Relaxed crystal structures

LiCl3 (Pnma), relaxed in r2SCAN:
{"group": "Pnma", "cell": {"a": 15.094, "b": 4.064, "c": 6.795}, "sites": [["Li", "4c", 0.0625, 0.25, 0.1021], ["Cl", "4c", 0.9045, 0.25, 0.0463], ["Cl", "4c", 0.7217, 0.25, 0.0475], ["Cl", "4c", 0.5857, 0.25, 0.0402]]}

LiCl (Pnma), relaxed in r2SCAN:
{"group": "Pnma", "cell": {"a": 13.653, "b": 3.967, "c": 6.157}, "sites": [["Li", "4c", 0.0466, 0.25, 0.1712], ["Li", "4c", 0.2077, 0.25, 0.664], ["Cl", "4c", 0.0424, 0.25, 0.7745], ["Cl", "4c", 0.2115, 0.25, 0.2789]]}

LiCl3 (Pnma), relaxed in r2SCAN:
{"group": "Pnma", "cell": {"a": 7.379, "b": 4.053, "c": 13.812}, "sites": [["Li", "4c", 0.2552, 0.25, 0.1458], ["Cl", "4c", 0.9712, 0.25, 0.224], ["Cl", "4c", 0.8191, 0.25, 0.0791], ["Cl", "4c", 0.669, 0.25, 0.933]]}

CsI3 (Pnma), relaxed in r2SCAN:
{"group": "Pnma", "cell": {"a": 11.139, "b": 6.969, "c": 10.295}, "sites": [["Cs", "4c", 0.1759, 0.25, 0.0326], ["I", "4c", 0.1271, 0.25, 0.5527], ["I", "4c", 0.3345, 0.25, 0.3633], ["I", "4c", 0.4322, 0.25, 0.7625]]}

LiCl (P63/mmc), relaxed in r2SCAN:
{"group": "P6_3/mmc", "cell": {"a": 3.594, "c": 11.932}, "sites": [["Li", "4f", "1/3", "2/3", 0.6233], ["Cl", "2a", 0, 0, 0], ["Cl", "2c", "1/3", "2/3", 0.25]]}

KBr3 (Pnma), relaxed in r2SCAN:
{"group": "Pnma", "cell": {"a": 9.745, "b": 6.128, "c": 8.923}, "sites": [["K", "4c", 0.1758, 0.25, 0.0301], ["Br", "4c", 0.1285, 0.25, 0.55], ["Br", "4c", 0.3386, 0.25, 0.3597], ["Br", "4c", 0.4336, 0.25, 0.7687]]}

LiCl (Pnma), relaxed in r2SCAN:
{"group": "Pnma", "cell": {"a": 15.934, "b": 3.915, "c": 5.476}, "sites": [["Li", "4c", 0.0744, 0.25, 0.0553], ["Li", "4c", 0.8118, 0.25, 0.4402], ["Cl", "4c", 0.9313, 0.25, 0.1874], ["Cl", "4c", 0.1909, 0.25, 0.3159]]}
